Relaxed structures: HfSe3 on In2Se3-tet

In the stack, the two sheets are strained by up to about 3% to share a cell.

The stack (Hf16In22Se81), relaxed in r2SCAN+rVV10:
119
Lattice="10.7526 0 0 0.3781 14.7114 0 0 0 30.4352" pbc="T T F"
Se 6.883 1.332 7.025
Se 3.007 2.671 7.027
Se 9.881 4.009 7.028
Se 6.007 5.345 7.023
Se 2.132 6.684 7.024
Se 9.004 8.021 7.023
Se 5.132 9.357 7.023
Se 1.257 10.695 7.025
Se 8.134 12.032 7.026
Se 4.258 13.369 7.023
Se 0.384 14.708 7.026
In 4.577 0.899 8.322
In 0.703 2.236 8.323
In 7.575 3.575 8.322
In 3.703 4.914 8.322
In 10.578 6.252 8.32
In 6.701 7.585 8.321
In 2.829 8.925 8.321
In 9.704 10.259 8.319
In 5.829 11.599 8.318
In 1.953 12.934 8.323
In 8.832 14.274 8.32
Se 2.292 0.445 9.987
Se 9.168 1.788 9.995
Se 5.294 3.123 9.989
Se 1.414 4.462 9.987
Se 8.291 5.802 9.995
Se 4.419 7.13 9.988
Se 0.539 8.475 9.988
Se 7.418 9.811 9.996
Se 3.546 11.145 9.986
Se 10.418 12.485 9.991
Se 6.545 13.824 9.994
In 2.307 0.429 12.5
In 9.176 1.783 12.511
In 5.313 3.107 12.503
In 1.424 4.446 12.5
In 8.309 5.79 12.511
In 4.439 7.115 12.501
In 0.543 8.462 12.502
In 7.435 9.796 12.512
In 3.561 11.133 12.5
In 10.426 12.478 12.506
In 6.56 13.809 12.509
Se 10.748 0.017 13.713
Se 6.869 1.341 13.735
Se 2.999 2.679 13.705
Se 9.87 4.03 13.73
Se 5.999 5.347 13.726
Se 2.12 6.697 13.7
Se 8.998 8.036 13.741
Se 5.118 9.358 13.72
Se 1.248 10.712 13.706
Se 8.122 12.044 13.737
Se 4.247 13.373 13.721
Se 5.385 2.949 17.23
Se 7.741 2.915 17.249
Se 10.863 6.622 17.228
Se 7.924 10.254 17.243
Se 2.635 13.95 17.239
Se 8.024 13.948 17.242
Se 2.366 2.917 17.299
Se 10.762 2.929 17.251
Se 2.465 6.581 17.307
Se 5.476 6.642 17.253
Se 7.832 6.578 17.25
Se 2.548 10.258 17.25
Se 5.569 10.324 17.279
Se 10.945 10.301 17.267
Se 5.667 13.987 17.256
Se 11.032 13.964 17.292
Hf 1.134 1.085 18.891
Hf 6.514 1.093 18.875
Hf 1.216 4.766 18.892
Hf 6.603 4.769 18.875
Hf 1.319 8.444 18.887
Hf 6.704 8.447 18.882
Hf 1.426 12.118 18.886
Hf 6.805 12.127 18.881
Se 3.824 1.088 19.852
Se 9.198 1.089 19.853
Se 3.917 4.765 19.854
Se 9.29 4.767 19.851
Se 4.012 8.445 19.854
Se 9.388 8.443 19.852
Se 4.109 12.123 19.852
Se 9.484 12.121 19.854
Se 1.18 2.927 20.864
Se 6.558 2.929 20.852
Se 1.273 6.606 20.864
Se 6.653 6.605 20.855
Se 1.372 10.282 20.862
Se 6.749 10.285 20.858
Se 1.468 13.959 20.863
Se 6.843 13.964 20.854
Hf 3.872 2.928 21.832
Hf 9.247 2.928 21.832
Hf 3.966 6.606 21.832
Hf 9.342 6.605 21.833
Hf 4.061 10.284 21.832
Hf 9.436 10.283 21.833
Hf 4.155 13.962 21.832
Hf 9.531 13.961 21.832
Se 2.649 1.109 23.456
Se 5.003 1.069 23.453
Se 8.024 1.109 23.455
Se 10.378 1.068 23.452
Se 5.098 4.746 23.453
Se 10.473 4.746 23.453
Se 2.744 4.787 23.455
Se 8.119 4.787 23.455
Se 5.192 8.424 23.452
Se 10.567 8.424 23.453
Se 2.838 8.465 23.455
Se 8.213 8.465 23.455
Se 2.933 12.143 23.456
Se 5.287 12.102 23.452
Se 8.308 12.143 23.455
Se 10.662 12.102 23.453
